Relaxed crystal structures

SnO (Cmce), relaxed in HSE06+D3:
{"group": "Cmce", "cell": {"a": 4.498, "b": 5.084, "c": 11.722}, "sites": [["Sn", "8f", 0, 0.1809, 0.1178], ["O", "8f", 0, 0.2228, 0.9373]]}

K2Sn2O3 (R-3m), relaxed in HSE06+D3:
{"group": "R-3m", "cell": {"a": 5.938, "c": 13.888}, "sites": [["K", "3a", 0, 0, 0], ["K", "3b", 0, 0, 0.5], ["Sn", "6c", 0, 0, 0.2441], ["O", "9d", 0.5, 0, 0.5]]}

CsKSn2O3 (R-3m), relaxed in HSE06+D3:
{"group": "R-3m", "cell": {"a": 5.998, "c": 15.4}, "sites": [["Cs", "3a", 0, 0, 0], ["K", "3b", 0, 0, 0.5], ["Sn", "6c", 0, 0, 0.2356], ["O", "9d", 0.5, 0, 0.5]]}

BaSn2O3 (C2/c), relaxed in HSE06+D3:
{"group": "C2/c", "cell": {"a": 5.602, "b": 10.709, "c": 7.973, "beta": 91.68}, "sites": [["Ba", "4e", 0, 0.0114, 0.25], ["Sn", "8f", 0.0038, 0.3249, 0.5031], ["O", "4e", 0, 0.6247, 0.25], ["O", "8f", 0.1336, 0.1425, 0.5199]]}

SnMoO2 (C2/m), relaxed in HSE06+D3:
{"group": "C2/m", "cell": {"a": 5.171, "b": 3.239, "c": 6.929, "beta": 102.75}, "sites": [["Sn", "2a", 0, 0, 0], ["Mo", "2d", 0, 0.5, 0.5], ["O", "4i", 0.1034, 0, 0.3364]]}

TiSn3O8 (Immm), relaxed in HSE06+D3:
{"group": "Immm", "cell": {"a": 6.245, "b": 6.612, "c": 6.623}, "sites": [["Ti", "2a", 0, 0, 0], ["Sn", "2b", 0, 0.5, 0.5], ["Sn", "4f", 0.2493, 0.5, 0], ["O", "4g", 0, 0.2993, 0], ["O", "4h", 0, 0.1965, 0.5], ["O", "8m", 0.239, 0, 0.1906]]}

SnO2 (P42/mnm), relaxed in HSE06+D3:
{"group": "P4_2/mnm", "cell": {"a": 4.723, "c": 3.178}, "sites": [["Sn", "2a", 0, 0, 0], ["O", "4f", 0.3058, 0.3058, 0]]}

USnO (P4/nmm), relaxed in HSE06+D3:
{"group": "P4/nmm", "origin": 2, "cell": {"a": 3.93, "c": 7.82}, "sites": [["U", "2c", 0.25, 0.25, 0.1565], ["Sn", "2c", 0.25, 0.25, 0.5751], ["O", "2a", 0.75, 0.25, 0]]}

LaSnO (P4/nmm), relaxed in HSE06+D3:
{"group": "P4/nmm", "origin": 2, "cell": {"a": 4.012, "c": 8.281}, "sites": [["La", "2c", 0.25, 0.25, 0.1459], ["Sn", "2c", 0.25, 0.25, 0.5723], ["O", "2a", 0.75, 0.25, 0]]}

Rb2Sn2O3 (R-3m), relaxed in HSE06+D3:
{"group": "R-3m", "cell": {"a": 6.034, "c": 14.663}, "sites": [["Rb", "3a", 0, 0, 0], ["Rb", "3b", 0, 0, 0.5], ["Sn", "6c", 0, 0, 0.2385], ["O", "9d", 0.5, 0, 0.5]]}

CsRbSn2O3 (R-3m), relaxed in HSE06+D3:
{"group": "R-3m", "cell": {"a": 6.062, "c": 15.531}, "sites": [["Cs", "3a", 0, 0, 0], ["Rb", "3b", 0, 0, 0.5], ["Sn", "6c", 0, 0, 0.234], ["O", "9d", 0.5, 0, 0.5]]}
